Relaxed surfaces of Zr6C5O (C2/m)

Miller indices refer to the conventional cell with roughly a = 5.8 Å, b = 10.0 Å, c = 5.8 Å, beta = 109.6°. A slab's termination, or an adsorbate's site, needn't be the most stable one. Unless it was free, the lattice is the bulk crystal's, which may come from another functional.

A (131) slab with CO added as an adsorbate (C21O5Zr24), relaxed in RPBE with the first 24 atoms held:
50
Lattice="7.461 0 0 2.9897 8.9626 0 0 0 22.167" pbc="T T F"
C 3.003 1.488 6.306
C 5.961 2.983 6.296
C 8.939 4.497 6.312
O 4.486 5.974 6.302
C 7.486 7.47 6.3
C 10.443 8.961 6.301
Zr 5.234 0.749 6.408
Zr 8.2 2.238 6.393
Zr 3.722 3.68 6.406
Zr 6.757 5.213 6.397
Zr 9.668 6.744 6.41
Zr 5.259 8.263 6.407
O 5.233 0.744 8.58
C 8.205 2.235 8.637
C 3.731 3.723 8.62
Zr 1.503 4.482 8.637
C 6.721 5.227 8.626
C 9.702 6.733 8.623
C 5.239 8.223 8.621
Zr 2.931 1.517 8.687
Zr 6.002 3.044 8.669
Zr 4.473 5.972 8.699
Zr 7.443 7.409 8.681
Zr 3.044 8.945 8.668
C 0.008 -0.001 11.02
Zr 5.223 0.746 10.986
C 2.984 1.499 11.026
Zr 8.179 2.18 10.983
C 5.978 2.998 11.037
Zr 3.789 3.701 10.965
Zr 6.655 5.251 10.993
C 4.465 5.965 11.045
Zr 2.268 6.789 10.966
Zr 5.238 8.225 10.961
O 8.951 4.471 11.082
C 7.471 7.455 11.054
Zr 7.459 0.023 13.241
Zr 2.98 1.524 13.233
Zr 1.569 4.41 13.232
Zr 4.341 5.952 13.242
Zr 7.573 7.558 13.249
Zr 5.949 2.888 13.265
C 5.244 0.736 13.354
C 0.763 2.24 13.368
C 3.689 3.739 13.36
C 9.697 6.721 13.356
O 5.208 8.224 13.365
C 6.707 5.251 13.579
C 6.661 5.332 14.9
O 6.622 5.408 16.101

A (131) slab with CO added as an adsorbate (C21O5Zr24), relaxed in RPBE with the first 24 atoms held:
50
Lattice="7.461 0 0 2.9897 8.9626 0 0 0 22.167" pbc="T T F"
C 3.003 1.488 6.306
C 5.961 2.983 6.296
C 8.939 4.497 6.312
O 4.486 5.974 6.302
C 7.486 7.47 6.3
C 10.443 8.961 6.301
Zr 5.234 0.749 6.408
Zr 8.2 2.238 6.393
Zr 3.722 3.68 6.406
Zr 6.757 5.213 6.397
Zr 9.668 6.744 6.41
Zr 5.259 8.263 6.407
O 5.233 0.744 8.58
C 8.205 2.235 8.637
C 3.731 3.723 8.62
Zr 1.503 4.482 8.637
C 6.721 5.227 8.626
C 9.702 6.733 8.623
C 5.239 8.223 8.621
Zr 2.931 1.517 8.687
Zr 6.002 3.044 8.669
Zr 4.473 5.972 8.699
Zr 7.443 7.409 8.681
Zr 3.044 8.945 8.668
C 0.003 0.002 11.021
Zr 5.218 0.74 11.006
C 2.99 1.505 11.037
Zr 8.188 2.195 10.989
C 5.977 2.994 11.038
Zr 3.782 3.709 10.98
Zr 6.68 5.249 11.033
Zr 9.713 6.777 10.991
Zr 5.246 8.225 10.969
O 8.939 4.478 11.074
C 4.465 5.969 11.05
C 7.467 7.465 11.062
Zr 0.008 0.014 13.246
Zr 3.001 1.535 13.25
Zr 5.972 2.929 13.272
C 6.687 5.231 13.327
Zr 4.388 5.942 13.257
C 2.267 6.763 13.337
O 5.189 8.254 13.326
C 5.251 0.743 13.355
C 0.77 2.224 13.353
C 3.729 3.735 13.374
Zr 1.521 4.412 13.361
Zr 7.558 7.545 13.366
C 7.359 5.432 14.585
O 7.099 6.476 15.341
